Relaxed surfaces of NiGeSb (Pbca)

Miller indices refer to the conventional cell with roughly a = 6.2 Å, b = 6.3 Å, c = 10.9 Å. A slab's termination, or an adsorbate's site, needn't be the most stable one. Unless it was free, the lattice is the bulk crystal's, which may come from another functional.

A (010) slab with H added as an adsorbate (Ge16HNi16Sb16), relaxed in RPBE with the first 34 atoms held:
49
Lattice="6.3099 0 0 0 11.1256 0 0 0 26.8981" pbc="T T F"
Ge 4.468 0.511 6.416
Ge 1.313 5.052 6.416
Sb 0.645 1.966 7.021
Sb 3.8 3.597 7.021
Sb 2.953 7.742 7.407
Sb 6.108 8.946 7.407
Ni 2.964 1.346 8.128
Ni 6.119 4.217 8.128
Ni 0.789 6.654 8.283
Ni 3.944 10.035 8.283
Ge 4.854 6.12 8.653
Ge 1.699 10.568 8.653
Ge 5.19 0.94 9.071
Ge 2.035 4.622 9.071
Ni 2.953 6.729 9.948
Ni 6.108 9.96 9.948
Sb 2.247 1.981 10.548
Sb 5.402 3.582 10.548
Sb 0.563 7.589 10.688
Sb 3.718 9.099 10.688
Ni 6.163 1.204 11.299
Ni 3.008 4.359 11.299
Ge 4.045 6.361 12.069
Ge 0.89 10.328 12.069
Ge 4.045 0.798 12.329
Ge 0.89 4.765 12.329
Ni 6.163 6.767 13.099
Ni 3.008 9.922 13.099
Sb 0.563 2.026 13.71
Sb 3.718 3.536 13.71
Sb 2.247 7.544 13.85
Sb 5.402 9.145 13.85
Ni 2.953 1.166 14.45
Ni 6.108 4.397 14.45
Ge 5.167 6.506 15.326
Ge 2.027 10.16 15.266
Ge 4.861 0.59 15.73
Ge 1.685 5.014 15.761
Ni 0.81 1.066 16.143
Ni 3.931 4.485 16.12
Ni 2.93 6.925 16.303
Ni 6.097 9.796 16.304
Sb 2.967 2.166 17.006
Sb 6.104 3.388 16.991
Sb 3.695 9.228 17.349
Sb 0.611 7.544 17.401
Ge 4.451 6.072 17.991
Ge 1.28 10.627 17.97
H 1.031 10.902 19.505

A (010) slab with H added as an adsorbate (Ge16HNi16Sb16), relaxed in RPBE with the first 34 atoms held:
49
Lattice="6.3099 0 0 0 11.1256 0 0 0 26.8981" pbc="T T F"
Ge 4.468 0.511 6.416
Ge 1.313 5.052 6.416
Sb 0.645 1.966 7.021
Sb 3.8 3.597 7.021
Sb 2.953 7.742 7.407
Sb 6.108 8.946 7.407
Ni 2.964 1.346 8.128
Ni 6.119 4.217 8.128
Ni 0.789 6.654 8.283
Ni 3.944 10.035 8.283
Ge 4.854 6.12 8.653
Ge 1.699 10.568 8.653
Ge 5.19 0.94 9.071
Ge 2.035 4.622 9.071
Ni 2.953 6.729 9.948
Ni 6.108 9.96 9.948
Sb 2.247 1.981 10.548
Sb 5.402 3.582 10.548
Sb 0.563 7.589 10.688
Sb 3.718 9.099 10.688
Ni 6.163 1.204 11.299
Ni 3.008 4.359 11.299
Ge 4.045 6.361 12.069
Ge 0.89 10.328 12.069
Ge 4.045 0.798 12.329
Ge 0.89 4.765 12.329
Ni 6.163 6.767 13.099
Ni 3.008 9.922 13.099
Sb 0.563 2.026 13.71
Sb 3.718 3.536 13.71
Sb 2.247 7.544 13.85
Sb 5.402 9.145 13.85
Ni 2.953 1.166 14.45
Ni 6.108 4.397 14.45
Ge 1.792 10.295 15.132
Ge 5.178 6.489 15.318
Ge 4.846 0.626 15.79
Ge 1.693 5.011 15.75
Ni 0.773 1.133 16.147
Ni 3.933 4.473 16.114
Ni 2.957 6.903 16.316
Ni 6.074 9.793 16.263
Sb 2.947 2.199 17.015
Sb 6.103 3.421 17.016
Sb 3.792 9.139 17.328
Sb 0.602 7.521 17.374
Ge 1.326 10.583 17.932
Ge 4.456 6.016 18.004
H 4.075 9.071 19.037

A (010) slab with H added as an adsorbate (Ge16HNi16Sb16), relaxed in RPBE with the first 34 atoms held:
49
Lattice="6.3099 0 0 0 11.1256 0 0 0 26.8981" pbc="T T F"
Ge 4.468 0.511 6.416
Ge 1.313 5.052 6.416
Sb 0.645 1.966 7.021
Sb 3.8 3.597 7.021
Sb 2.953 7.742 7.407
Sb 6.108 8.946 7.407
Ni 2.964 1.346 8.128
Ni 6.119 4.217 8.128
Ni 0.789 6.654 8.283
Ni 3.944 10.035 8.283
Ge 4.854 6.12 8.653
Ge 1.699 10.568 8.653
Ge 5.19 0.94 9.071
Ge 2.035 4.622 9.071
Ni 2.953 6.729 9.948
Ni 6.108 9.96 9.948
Sb 2.247 1.981 10.548
Sb 5.402 3.582 10.548
Sb 0.563 7.589 10.688
Sb 3.718 9.099 10.688
Ni 6.163 1.204 11.299
Ni 3.008 4.359 11.299
Ge 4.045 6.361 12.069
Ge 0.89 10.328 12.069
Ge 4.045 0.798 12.329
Ge 0.89 4.765 12.329
Ni 6.163 6.767 13.099
Ni 3.008 9.922 13.099
Sb 0.563 2.026 13.71
Sb 3.718 3.536 13.71
Sb 2.247 7.544 13.85
Sb 5.402 9.145 13.85
Ni 2.953 1.166 14.45
Ni 6.108 4.397 14.45
Ge 5.184 6.492 15.31
Ge 2.019 10.192 15.352
Ge 4.856 0.598 15.741
Ge 1.689 4.987 15.748
Ni 0.803 1.098 16.096
Ni 3.946 4.481 16.101
Ni 2.967 6.879 16.251
Ni 6.081 9.794 16.352
Sb 2.969 2.213 16.984
Sb 6.103 3.385 16.998
Sb 0.641 7.456 17.327
Sb 3.695 9.123 17.375
H 6.068 9.957 17.899
Ge 4.462 6.035 17.981
Ge 1.39 10.865 18.082
